Relaxed crystal structures

SmBi (Fm-3m), relaxed in r2SCAN:
{"group": "Fm-3m", "cell": {"a": 6.423}, "sites": [["Sm", "4a", 0, 0, 0], ["Bi", "4b", 0.5, 0.5, 0.5]]}

SmAgBi2 (P4/nmm), relaxed in r2SCAN:
{"group": "P4/nmm", "origin": 2, "cell": {"a": 4.53, "c": 10.51}, "sites": [["Sm", "2c", 0.25, 0.25, 0.2448], ["Ag", "2b", 0.75, 0.25, 0.5], ["Bi", "2a", 0.75, 0.25, 0], ["Bi", "2c", 0.25, 0.25, 0.6828]]}

SmPd2Bi (Fm-3m), relaxed in r2SCAN:
{"group": "Fm-3m", "cell": {"a": 6.955}, "sites": [["Sm", "4a", 0, 0, 0], ["Bi", "4b", 0.5, 0.5, 0.5], ["Pd", "8c", 0.25, 0.25, 0.25]]}

Sm2BiTe (R-3m), relaxed in r2SCAN:
{"group": "R-3m", "cell": {"a": 4.498, "c": 21.945}, "sites": [["Bi", "3a", 0, 0, 0], ["Te", "3b", 0, 0, 0.5], ["Sm", "6c", 0, 0, 0.2511]]}

SmMg3Bi (P4/nmm), relaxed in r2SCAN:
{"group": "P4/nmm", "origin": 2, "cell": {"a": 4.516, "c": 12.563}, "sites": [["Sm", "2c", 0.25, 0.25, 0.1053], ["Bi", "2c", 0.25, 0.25, 0.851], ["Mg", "4f", 0.75, 0.25, 0.3284], ["Mg", "2c", 0.25, 0.25, 0.4954]]}

Sm5Mg14Bi5 (P4/mmm), relaxed in r2SCAN:
{"group": "P4/mmm", "cell": {"a": 4.528, "c": 31.275}, "sites": [["Sm", "1a", 0, 0, 0], ["Bi", "1c", 0.5, 0.5, 0], ["Bi", "2g", 0, 0, 0.1017], ["Sm", "2h", 0.5, 0.5, 0.1023], ["Sm", "2g", 0, 0, 0.2004], ["Bi", "2h", 0.5, 0.5, 0.2105], ["Mg", "4i", 0, 0.5, 0.2889], ["Mg", "2g", 0, 0, 0.3577], ["Mg", "2h", 0.5, 0.5, 0.3596], ["Mg", "4i", 0, 0.5, 0.4296], ["Mg", "1b", 0, 0, 0.5], ["Mg", "1d", 0.5, 0.5, 0.5]]}

CaSmBi2 (R-3m), relaxed in PBEsol:
{"group": "R-3m", "cell": {"a": 4.414, "c": 23.077}, "sites": [["Sm", "3a", 0, 0, 0], ["Ca", "3b", 0, 0, 0.5], ["Bi", "6c", 0, 0, 0.2519]]}

SmMg3Bi (P4/nmm), relaxed in PBEsol:
{"group": "P4/nmm", "origin": 2, "cell": {"a": 4.489, "c": 12.465}, "sites": [["Sm", "2c", 0.25, 0.25, 0.1064], ["Bi", "2c", 0.25, 0.25, 0.8534], ["Mg", "4f", 0.75, 0.25, 0.3268], ["Mg", "2c", 0.25, 0.25, 0.4958]]}

SmBiTe (P4/nmm), relaxed in r2SCAN:
{"group": "P4/nmm", "origin": 2, "cell": {"a": 4.413, "c": 9.526}, "sites": [["Sm", "2c", 0.25, 0.25, 0.2843], ["Bi", "2a", 0.75, 0.25, 0], ["Te", "2c", 0.25, 0.25, 0.625]]}

LiSmBi2 (P4/nmm), relaxed in r2SCAN:
{"group": "P4/nmm", "origin": 2, "cell": {"a": 4.445, "c": 10.965}, "sites": [["Sm", "2c", 0.25, 0.25, 0.2372], ["Li", "2b", 0.75, 0.25, 0.5], ["Bi", "2a", 0.75, 0.25, 0], ["Bi", "2c", 0.25, 0.25, 0.6655]]}

SmAuBi2 (P4/nmm), relaxed in PBEsol:
{"group": "P4/nmm", "origin": 2, "cell": {"a": 4.621, "c": 9.63}, "sites": [["Sm", "2c", 0.25, 0.25, 0.2688], ["Au", "2b", 0.75, 0.25, 0.5], ["Bi", "2a", 0.75, 0.25, 0], ["Bi", "2c", 0.25, 0.25, 0.6937]]}

SmLu2Bi3 (P-3m1), relaxed in r2SCAN:
{"group": "P-3m1", "cell": {"a": 4.44, "c": 10.864}, "sites": [["Sm", "1a", 0, 0, 0], ["Lu", "2d", "1/3", "2/3", 0.6631], ["Bi", "2d", "1/3", "2/3", 0.1756], ["Bi", "1b", 0, 0, 0.5]]}
